Relaxed structures: amorphous As24Ge11.5Se36.8S27.7

A learned potential made each cell by melting and quenching, and set its density. DFT then relaxed only the atoms.

A cell of the glass (As20Ge9S23Se30), relaxed in r2SCAN-D3:
82
Lattice="13.5017 0 0 0 13.5017 0 0 0 13.5017" pbc="T T T"
S 10.486 13.47 0.326
Se 9.177 3.15 0.487
Se 3.729 1.591 0.739
Se 4.829 4.866 0.733
As 6.572 9.809 0.672
S 6.878 7.606 0.764
S 1.757 7.357 1.109
Se 8.603 10.63 1.762
Ge 3.176 5.931 2.063
As 4.36 9.414 2.129
Ge 0.194 4.225 2.27
Se 12.089 5.969 2.577
S 8.363 1.09 2.848
S 12.474 2.402 2.761
Se 2.103 0.065 3.141
S 6.462 1.789 3.119
Se 11.806 12.437 3.144
Se 7.905 5.169 3.282
S 2.08 4.451 3.409
Se 4.333 7.391 3.534
Ge 13.398 0.618 3.732
Se 0.888 9.781 3.724
S 4.537 10.959 3.762
Se 10.286 7.972 4.35
Ge 2.413 11.494 4.281
Ge 6.972 3.413 4.559
As 12.505 10.819 4.738
As 9.02 0.516 4.935
As 12.159 6.383 4.94
Ge 8.312 6.753 4.976
Se 7.008 8.744 4.961
S 7.262 12.533 5.264
S 11.02 4.529 5.431
As 8.968 10.065 5.449
S 5.182 4.084 5.657
S 13.143 0.844 5.942
S 8.32 2.35 6.046
S 2.186 11.829 6.484
As -0.001 12.253 6.649
Se 8.247 6.085 7.231
Ge 6.437 12.953 7.318
As 10.212 4.673 7.546
Se 4.713 1.042 7.574
S 5.351 11.015 7.581
As 5.759 3.235 7.704
S 9.033 9.916 7.676
As 9.799 12.075 7.821
As 3.826 6.428 7.916
Se 11.596 6.373 8.515
Se 3.857 4.202 8.821
S 8.083 13.231 8.781
Se 13.48 3.359 8.852
Se 5.574 7.59 9.17
Se 2.282 9.246 9.157
As 1.805 6.925 9.292
S 5.003 11.252 9.616
As 12.611 10.642 9.654
Se 10.756 12.132 9.994
Se 1.305 2.151 10.35
As 12.401 4.953 10.308
As 4.36 9.243 10.43
Se 0.853 12.118 10.373
S 10.654 3.591 10.707
As 13.193 0.554 11.262
S 7.561 5.541 11.283
Se 7.926 9.385 11.256
Se 2.751 6.32 11.42
Se 5.916 0.509 11.519
Se 5.836 2.815 11.457
Se 12.076 9.164 11.482
Ge 9.4 4.7 12.225
Ge 8.132 7.44 12.379
As 9.049 1.171 12.585
As 3.725 3.367 12.681
As 0.765 6.456 12.807
Se 2.686 13.5 12.902
S 10.201 6.61 13.002
As 9.634 11.391 13.178
S 7.155 0.127 13.316
S 0.527 0.403 13.344
Se 0.505 4.094 13.424
Se 11.9 10.444 13.412

A cell of the glass (As18Ge9S21Se28), relaxed in r2SCAN-D3:
76
Lattice="13.165 0 0 0 13.165 0 0 0 13.165" pbc="T T T"
Se 7.079 7.969 0.202
Se 0.671 0.113 0.305
S 2.692 5.474 0.411
Se 10.982 11.482 0.634
As 8.875 1.025 0.791
Se 6.753 2.113 1.087
As 2.869 0.16 1.227
S 3.193 2.429 1.589
As 9.059 10.546 1.716
Se 5.374 10.735 1.692
S 12.998 3.503 1.78
S 9.124 4.995 1.755
S 11.566 8.075 1.778
Se 5.501 5.283 2.139
As 7.529 6.573 2.137
S 1.062 10.461 2.098
As 12.709 12.164 2.255
Ge 1.531 2.754 3.045
S 12.983 7.321 2.972
Se 10.063 8.929 3.229
As 7.205 2.237 3.429
S 8.55 12.081 3.375
Ge 6.313 12.007 3.454
Se 2.961 8.016 3.778
As 0.862 9.178 3.929
S 1.264 0.762 4.007
Se 5.34 0.888 4.097
Se 6.112 4.298 4.141
Se 11.121 2.45 4.644
Se 1.804 4.473 4.641
Se 11.804 11.814 5.103
As 7.026 9.075 5.322
Se 5.486 10.882 5.357
As 12.689 0.649 5.612
Se 5.598 7.264 6.071
As 3.495 8.39 6.098
S 8.415 0.403 6.405
Ge 9.699 2.234 6.426
As 2.815 3.194 6.394
S 8.667 4.087 7.076
S 3.786 4.935 7.43
Se 2.356 6.625 7.351
Se 7.958 9.952 7.368
Se 12.974 9.549 7.666
Se 0.933 2.8 7.984
As 8.904 8.007 8.372
As 8.574 0.142 8.64
Se 10.565 1.692 8.711
Se 0.017 11.646 8.669
S 12.142 6.467 8.78
As 8.821 3.444 9.301
S 6.964 7.319 9.43
S 2.967 10.088 9.432
Se 7.079 1.818 9.531
Ge 12.075 8.541 9.608
As 1.476 4.219 9.834
Se 9.88 9.293 10.118
As 12.244 4.707 10.226
Se 4.307 6.872 10.596
As 1.348 11.101 10.622
Ge 4.206 9.185 11.067
S 6.127 10.311 11.173
S 1.336 2.653 11.518
Ge 7.547 6.633 11.456
Se 13.163 9.3 11.541
S 9.734 6.223 11.619
S 6.885 4.531 11.884
As 2.284 7.046 11.994
Se 4.073 0.171 12.251
Se 10.093 2.456 12.308
S 12.555 5.588 12.286
Se 8.098 12.526 12.382
Ge 8.964 4.462 12.769
Ge 5.835 11.861 12.801
S 3.142 8.956 13.001
Ge 0.932 4.169 13.119

A cell of the glass (As18Ge9S22Se29), relaxed in r2SCAN-D3:
78
Lattice="13.2844 0 0 0 13.2844 0 0 0 13.2844" pbc="T T T"
S 3.571 5.273 0
As 12.675 5.415 0.037
Se 12.173 12.532 0.414
Se 12.728 3.165 0.876
As 5.445 6.205 0.918
Se 2.525 10.544 1.046
As 2.678 12.956 1.003
As 9.905 12.103 1.303
Se 8.115 8.422 1.444
As 1.743 3.058 1.643
Se 2.215 5.411 1.748
As 7.973 3.812 1.766
S 12.025 6.703 1.782
As 6.193 9.39 1.884
Se 9.976 1.082 2.145
S 6.774 11.643 2.166
Se 5.955 4.73 2.745
Se 7.751 1.628 2.75
S 3.538 13.175 3.128
As 11.151 5.215 3.215
S 1.215 2.772 3.833
Se 13.141 12.551 4.048
Se 2.101 8.864 4.064
Se 11.636 9.401 4.076
Ge 1.792 0.677 4.246
Se 9.461 6.702 4.173
As 6.327 11.737 4.38
Se 6.187 9.325 4.774
Ge 0.416 10.258 4.821
Se 12.64 5.687 5.084
Se 8.563 12.103 5.261
As 11.197 7.535 5.606
As 3.933 9.191 5.84
S 8.667 2.644 5.902
Se 4.304 6.824 5.941
Ge 7.895 0.647 6.585
Se 2.162 0.69 6.581
S 5.67 0.594 6.859
S 2.032 4.374 6.943
As 13.276 12.96 6.874
Se 0.677 10.656 7.151
As 2.564 6.528 7.607
S 11.754 2.835 7.679
As 9.85 5.891 7.946
Ge 9.519 2.713 7.968
As 8.464 8.026 8.171
S 8.89 0.667 8.603
S 3.89 9.221 8.701
Se 10.286 9.492 8.733
As 2.711 3.497 8.884
Ge 5.662 13.105 8.978
S 11.774 6.138 9.072
S 8.696 4.383 9.199
Se 7.11 11.262 9.265
S 0.251 0.067 9.442
Se 3.674 5.599 9.545
Ge 12.567 2.206 9.657
S 3.577 12.809 9.662
S 0.698 8.732 9.79
Se 11.802 11.952 9.758
Ge 5.671 9.424 9.856
S 7.242 7.781 10.028
Ge 11.809 8.157 9.996
Se 6.135 1.627 10.42
S 0.844 3.568 10.38
S 10.935 1.941 11.146
As 3.91 1.188 11.238
Se 1.615 8.171 11.733
Ge 10.987 13.043 11.727
As 2.802 10.267 11.943
S 9.752 6.934 12.239
S 11.375 8.179 12.191
Se 5.058 9.433 12.177
Se 10.546 4.831 12.325
Se 6.855 5.324 12.395
Se 8.865 12.299 12.378
S 7.049 3.256 13.081
Se 4.768 0.003 13.153

A cell of the glass (As20Ge10S23Se30), relaxed in r2SCAN-D3:
83
Lattice="13.5511 0 0 0 13.5511 0 0 0 13.5511" pbc="T T T"
Ge 2.649 3.694 0.015
S 5.123 10.254 0.09
Ge 12.242 12.668 0.066
As 6.611 11.914 0.42
Se 7.232 4.576 0.466
Ge 8.487 2.597 0.696
Se 0.417 4.098 0.705
As 4.912 1.143 0.821
Se 8.725 7.825 0.993
S 10.249 12.851 1.082
As 3.388 11.087 1.263
Se 13.445 0.463 1.616
S 3.806 2.917 1.767
S 10.277 2.933 2.028
Se 7.002 1.332 2.057
Se 5.398 7.359 2.216
Ge 11.202 0.864 2.344
Se 7.906 11.05 2.347
Se 4.241 12.99 2.458
Se 2.269 5.979 2.85
As 7.643 6.806 2.923
As 1.158 8.808 3.433
As 6.291 10.12 3.871
Se 0.446 6.613 4.239
As 4.06 6.899 4.187
S 0.01 2.956 4.274
As 11.619 9.893 4.287
Se 10.798 0.28 4.577
Se 7.963 8.543 4.58
S 3.094 8.91 4.629
S 0.222 10.304 4.87
Se 7.441 1.899 5.328
Se 2.724 1.062 5.431
Se 11.34 7.694 5.353
Ge 11.9 2.16 5.522
As 6.523 4.096 5.729
S 6.63 11.477 5.81
S 10.485 3.845 5.89
As 1.241 2.785 6.218
Se 10.587 10.972 6.17
S 4.585 3.789 6.872
Se 5.419 8.124 6.99
As 4.418 1.525 7.086
S 13.115 1.628 7.297
Se 8.302 1.266 7.393
As 11.091 8.966 7.413
Ge 5.49 10.482 7.45
Se 3.386 11.58 7.541
Se 7.8 4.818 7.649
As 9.579 3.26 7.872
As 3.495 7.047 8.029
S 8.947 8.466 7.986
Se 1.596 8.476 8.133
S 2.877 1.682 8.756
S 11.483 6.514 9.408
As 2.688 10.195 9.391
S 6.371 10.352 9.531
Ge 9.59 7.629 9.934
Se 0.574 11.158 10.034
As 3.909 3.104 10.185
Se 4.449 7.386 10.209
As 7.329 12.286 10.25
S 1.135 5.613 10.613
Se 6.023 2.045 10.695
Se 11.906 3.534 10.858
As 12.477 7.946 10.882
Se 5.323 13.36 11.027
Se 7.918 6.435 11.071
S 10.607 9.219 11.126
S 12.099 0.053 11.59
Ge 2.677 6.837 11.661
Se 2.464 2.109 11.84
S 9.148 1.89 12.225
Ge 13.214 4.986 12.21
Ge 1.044 10.526 12.274
Se 8.169 11.181 12.258
As 11.407 1.975 12.595
S 12.15 6.818 12.849
S 1.933 8.544 12.981
Se 2.354 12.333 13.022
S 3.79 5.563 13.129
As 9.08 5.857 13.157
S 12.73 10.495 13.523

A cell of the glass (As20Ge9S23Se30), relaxed in r2SCAN-D3:
82
Lattice="13.5017 0 0 0 13.5017 0 0 0 13.5017" pbc="T T T"
S 3.374 3.008 0.287
Se 11.02 6.368 0.279
Ge 3.039 0.837 0.562
Se 7.735 4.335 0.881
S 6.714 2.407 1.187
As 4.869 8.825 1.253
As 5.714 5.558 1.362
S 0.694 10.439 1.358
Se 8.863 10.493 1.501
Ge 0.704 12.65 1.466
S 5.368 10.95 1.661
Se 12.737 6.788 1.803
Se 6.901 7.626 1.785
Se 12.052 13.446 2.083
Se 2.518 0.006 2.709
As 10.737 10.023 2.76
Se 12.317 3.389 3.077
Ge 7.085 11.132 3.08
Se 3.703 8.139 3.361
S 9.267 1.702 3.518
As 0.79 9.842 3.576
Se 2.363 4.908 3.74
S 6.709 13.235 3.674
Se 9.767 5.763 3.844
As 12.196 5.665 3.88
S 2.979 10.062 4.072
Ge 12.085 12.671 4.315
Se 6.372 4.569 4.571
S 10.405 11.185 4.622
As 1.992 2.739 4.794
As 10.793 2.738 4.818
Se 7.014 9.573 4.85
S 4.132 1.721 4.92
S 0.526 11.723 4.864
As 8.423 0.275 5.081
Se 11.915 0.893 5.931
Ge 5.686 2.839 6.048
As 2.613 5.716 5.992
Se 6.946 6.334 5.964
As 9.347 6.672 6.029
S 1.105 7.415 6.092
S 7.381 1.499 6.682
As 7.081 11.101 6.748
Se 1.353 3.842 6.822
Se 4.408 8.577 7.069
Se 2.091 0.472 7.403
S 10.042 4.991 7.374
As 4.669 10.925 7.515
Ge 2.184 8.269 7.865
S 4.779 3.421 7.989
S 8.206 9.776 8.184
Se 11.737 11.93 8.27
As 12.449 9.637 8.363
As 4.136 1.246 8.509
S 1.204 10.096 8.631
S 12.748 6.169 8.693
As 10.532 6.385 9.104
Se 12.924 2.065 9.439
S 2.406 6.658 9.443
Se 6.078 6.891 9.458
As 1.187 0.434 9.643
Ge 6.716 9.15 9.773
Se 5.099 10.879 9.853
Se 9.377 0.95 10.16
S 2.925 1.801 10.312
As 10.544 11.564 10.375
As 0.41 6.928 10.49
Se 11.698 9.391 10.64
Se 10.148 4.589 10.685
Ge 11.533 1.206 11.157
As 7.049 6.465 11.623
Se 0.631 4.889 11.808
S 11.972 12.622 11.819
Se 7.616 8.83 11.916
Se 8.278 0.586 12.288
Ge 11.85 4.651 12.332
Se 4.891 6.037 12.637
S 8.06 12.013 12.668
As 5.377 2.347 12.837
S 1.267 -0.001 12.984
S 4.947 0.148 13.186
Se 11.511 2.462 13.196
